Relaxed crystal structures

ScTaFe4 (P-3m1), relaxed in PBE:
{"group": "P-3m1", "cell": {"a": 4.869, "c": 7.951}, "sites": [["Ta", "2d", "1/3", "2/3", 0.0613], ["Sc", "2d", "1/3", "2/3", 0.4381], ["Fe", "1a", 0, 0, 0], ["Fe", "1b", 0, 0, 0.5], ["Fe", "6i", 0.1682, 0.8318, 0.7573]]}
